Relaxed structures from a DFT study of the (20-21)[1-210] symmetric tilt grain boundary in AlB2-type TiB2

They can include metastable forms and reference structures, such as a clean host or a free molecule. Learned potentials proposed many of the starting structures, and made any amorphous part.

One form of the boundary (40 B and 20 Ti atoms), relaxed in r2SCAN:
60
Lattice="3.0248 0 0 -1.5124 6.9564 0 0 0 24.4143" pbc="T T T"
B 0 2.162 0.401
Ti 1.512 3.972 0.611
B 0 5.781 0.802
B 1.512 6.101 1.612
Ti 1.512 0.987 1.792
B 0 2.829 2.023
B 1.512 3.144 2.876
Ti 0 4.952 3.088
B 1.512 6.772 3.194
B 1.512 0.152 3.985
Ti 0 1.944 4.139
B 1.512 3.83 4.526
B 1.512 0.881 5.493
B 0 4.118 5.493
Ti 1.512 6.056 5.493
B 1.512 3.83 6.459
Ti 0 1.944 6.846
B 1.512 0.152 7
B 1.512 6.772 7.791
Ti 0 4.952 7.897
B 1.512 3.144 8.109
B 0 2.829 8.962
Ti 1.512 0.987 9.193
B 1.512 6.101 9.373
B 0 5.781 10.183
Ti 1.512 3.972 10.374
B 0 2.162 10.584
B 1.512 1.835 11.403
Ti 0 0 11.596
B 0 5.121 11.79
B 1.512 4.795 12.608
Ti 0 2.984 12.818
B 1.512 1.175 13.01
B 0 0.855 13.819
Ti 0 5.97 13.999
B 1.512 4.127 14.231
B 0 3.812 15.083
Ti 1.512 2.004 15.295
B 0 0.185 15.401
B 0 6.804 16.192
Ti 1.512 5.012 16.346
B 0 3.127 16.733
Ti 0 0.9 17.7
B 1.512 2.838 17.7
B 0 6.076 17.7
B 0 3.127 18.666
Ti 1.512 5.012 19.053
B 0 6.804 19.207
B 0 0.185 19.998
Ti 1.512 2.004 20.104
B 0 3.812 20.316
B 1.512 4.127 21.169
Ti 0 5.97 21.401
B 0 0.855 21.58
B 1.512 1.175 22.39
Ti 0 2.984 22.582
B 1.512 4.795 22.791
B 0 5.121 23.61
Ti 0 0 23.803
B 1.512 1.835 23.997

One form of the boundary (80 B and 40 Ti atoms), relaxed in r2SCAN:
120
Lattice="6.0496 0 0 1.5124 6.9564 0 0 0 24.8079" pbc="T T T"
B 0.758 2.322 0.196
B 3.783 2.324 0.199
B 2.27 2.645 1.008
B 5.296 2.648 1.006
Ti 3.783 4.474 1.187
Ti 6.808 4.478 1.203
B 2.256 6.317 1.384
B 5.309 6.316 1.383
B 3.783 6.65 2.137
B 6.807 6.655 2.26
Ti 0.748 1.486 2.463
Ti 3.792 1.495 2.47
B 2.269 3.301 2.62
B 5.297 3.301 2.621
B 3.784 3.637 3.426
B 6.806 3.635 3.432
Ti 2.259 5.457 3.533
Ti 5.307 5.46 3.534
B 2.27 0.387 3.716
B 5.294 0.299 4.062
B 0.863 0.543 4.829
B 3.675 0.537 4.827
Ti 5.295 2.609 4.933
B 3.787 6.179 4.949
Ti 2.267 2.575 4.957
B 3.782 4.438 4.964
B 6.807 4.381 4.97
B 2.267 0.372 6.18
Ti 2.255 5.465 6.401
Ti 5.301 5.452 6.403
B 3.778 3.632 6.5
B 6.806 3.621 6.5
B 2.265 3.291 7.309
B 5.294 3.252 7.29
Ti 0.75 1.461 7.497
Ti 3.782 1.469 7.496
B 3.78 6.636 7.782
B 6.803 6.612 7.765
B 2.257 6.292 8.57
B 5.301 6.291 8.57
Ti 3.782 4.459 8.74
Ti 6.803 4.454 8.744
B 2.267 2.621 8.924
B 5.291 2.624 8.929
B 0.754 2.298 9.741
B 3.78 2.299 9.741
Ti 2.266 0.482 9.951
Ti 5.291 0.48 9.959
B 2.269 5.614 10.178
B 5.29 5.613 10.178
B 3.778 5.287 10.986
B 6.805 5.287 10.982
Ti 2.267 3.464 11.172
Ti 5.291 3.465 11.173
B 0.755 1.641 11.362
B 3.779 1.641 11.366
B 2.261 1.314 12.177
B 5.297 1.311 12.176
Ti 2.267 6.445 12.389
Ti 5.292 6.449 12.391
B 3.779 4.632 12.603
B 6.804 4.634 12.6
B 2.266 4.309 13.41
B 5.292 4.311 13.412
Ti 0.754 2.479 13.607
Ti 3.779 2.482 13.591
B 2.253 0.64 13.787
B 5.306 0.64 13.788
B 3.779 0.307 14.541
B 0.755 0.301 14.664
Ti 3.77 5.461 14.874
Ti 6.814 5.47 14.867
B 2.265 3.655 15.025
B 5.293 3.655 15.024
B 0.756 3.321 15.836
B 3.778 3.319 15.83
Ti 2.255 1.496 15.938
Ti 5.303 1.499 15.936
B 5.292 6.569 16.12
B 2.268 6.658 16.466
B 3.887 6.42 17.231
B 6.699 6.413 17.233
Ti 2.267 4.347 17.337
B 3.775 0.777 17.353
B 3.78 2.518 17.368
B 0.755 2.575 17.374
Ti 5.295 4.381 17.361
B 5.295 6.585 18.584
Ti 2.261 1.504 18.807
Ti 5.307 1.491 18.805
B 0.756 3.335 18.903
B 3.784 3.324 18.904
B 2.268 3.704 19.694
B 5.297 3.665 19.713
Ti 3.78 5.488 19.9
Ti 6.812 5.495 19.901
B 0.759 0.345 20.169
B 3.782 0.32 20.186
B 2.261 0.666 20.974
B 5.305 0.665 20.974
Ti 0.759 2.502 21.148
Ti 3.78 2.497 21.144
B 2.271 4.332 21.333
B 5.295 4.335 21.328
B 3.782 4.657 22.145
B 6.808 4.658 22.145
Ti 2.271 6.476 22.363
Ti 5.296 6.474 22.355
B 2.272 1.343 22.582
B 5.293 1.342 22.582
B 0.757 1.669 23.386
B 3.784 1.67 23.39
Ti 2.271 3.491 23.577
Ti 5.295 3.493 23.576
B 3.783 5.316 23.77
B 6.807 5.315 23.766
B 2.265 5.645 24.58
B 5.301 5.642 24.581
Ti 2.27 0.507 24.795
Ti 5.295 0.511 24.793

The cleaved cell (40 B and 20 Ti atoms), relaxed in r2SCAN:
60
Lattice="3.0248 0 0 -1.5124 6.9564 0 0 0 37.4143" pbc="T T F"
Ti 0.002 1.887 7.045
B 1.515 0.234 7.184
B 1.515 6.757 7.842
Ti 0.002 4.986 8.184
B 1.515 3.153 8.297
B 0.002 2.822 9.127
Ti 1.515 1.018 9.379
B 1.515 6.142 9.539
B 0.002 5.806 10.348
Ti 1.515 3.988 10.54
B 0.002 2.181 10.777
B 1.515 1.849 11.584
Ti 0.002 0.023 11.778
B 0.002 5.148 11.972
B 1.515 4.817 12.787
Ti 0.002 3.01 12.995
B 1.515 1.203 13.196
B 0.002 0.88 13.999
Ti 0.002 5.993 14.183
B 1.515 4.153 14.414
B 0.002 3.835 15.262
Ti 1.515 2.029 15.485
B 0.002 0.211 15.586
B 0.002 6.827 16.375
Ti 1.515 5.037 16.528
B 0.002 3.157 16.918
Ti 0.002 0.925 17.886
B 1.515 2.863 17.884
B 0.002 6.1 17.884
B 0.002 3.153 18.854
Ti 1.515 5.036 19.241
B 0.002 6.827 19.393
B 0.002 0.209 20.184
Ti 1.515 2.027 20.293
B 0.002 3.836 20.504
B 1.515 4.153 21.356
Ti 0.002 5.992 21.588
B 0.002 0.877 21.769
B 1.515 1.196 22.577
Ti 0.002 3.006 22.765
B 1.515 4.819 22.983
B 0.002 5.15 23.804
Ti 0.002 0.019 23.995
B 1.515 1.85 24.185
B 0.002 2.177 24.99
Ti 1.515 3.999 25.209
B 0.002 5.813 25.422
B 1.515 6.14 26.238
Ti 1.515 1.008 26.424
B 0.002 2.845 26.591
B 1.515 3.167 27.397
Ti 0.002 4.982 27.699
B 1.515 6.808 27.858
B 1.515 0.201 28.698
Ti 0.002 2 28.776
B 1.515 3.825 29.039
B 0.002 3.974 30.028
Ti 1.515 6.049 30.085
B 1.515 1.017 30.262
B 1.515 2.753 30.37

The cleaved cell (40 B and 20 Ti atoms), relaxed in r2SCAN:
60
Lattice="3.0248 0 0 -1.5124 6.9564 0 0 0 37.4143" pbc="T T F"
B 1.515 3.705 7.015
Ti 0.002 2.043 7.169
B 1.515 0.347 7.403
B 1.515 6.819 8.026
Ti 0.002 4.941 8.273
B 1.515 3.135 8.605
B 0.002 2.807 9.401
Ti 1.515 0.988 9.611
B 1.515 6.113 9.711
B 0.002 5.789 10.539
Ti 1.515 3.973 10.787
B 0.002 2.152 11.011
B 1.515 1.822 11.809
Ti 1.515 6.943 11.998
B 0.002 5.124 12.178
B 1.515 4.79 13.002
Ti 0.002 2.984 13.227
B 1.515 1.17 13.417
B 0.002 0.849 14.22
Ti 0.002 5.966 14.398
B 1.515 4.128 14.633
B 0.002 3.812 15.484
Ti 1.515 2.004 15.697
B 0.002 0.184 15.805
B 0.002 6.803 16.593
Ti 1.515 5.012 16.748
B 0.002 3.13 17.137
Ti 0.002 0.9 18.099
B 1.515 2.836 18.101
B 0.002 6.075 18.101
B 0.002 3.127 19.066
Ti 1.515 5.012 19.455
B 0.002 6.806 19.608
B 0.002 0.188 20.397
Ti 1.515 2.005 20.504
B 0.002 3.811 20.719
B 1.515 4.128 21.567
Ti 0.002 5.97 21.799
B 0.002 0.857 21.982
B 1.515 1.176 22.791
Ti 0.002 2.984 22.987
B 1.515 4.792 23.191
B 0.002 5.123 24.003
Ti 0.002 0.001 24.195
B 1.515 1.823 24.412
B 0.002 2.152 25.23
Ti 1.515 3.963 25.421
B 0.002 5.793 25.609
B 1.515 6.126 26.407
Ti 1.515 0.993 26.627
B 0.002 2.811 26.875
B 1.515 3.135 27.704
Ti 0.002 4.965 27.806
B 1.515 6.783 28.015
B 1.515 0.157 28.81
Ti 0.002 1.963 29.139
B 1.515 3.838 29.391
B 0.002 4.324 30.014
Ti 1.515 6.021 30.247
B 1.515 0.728 30.399
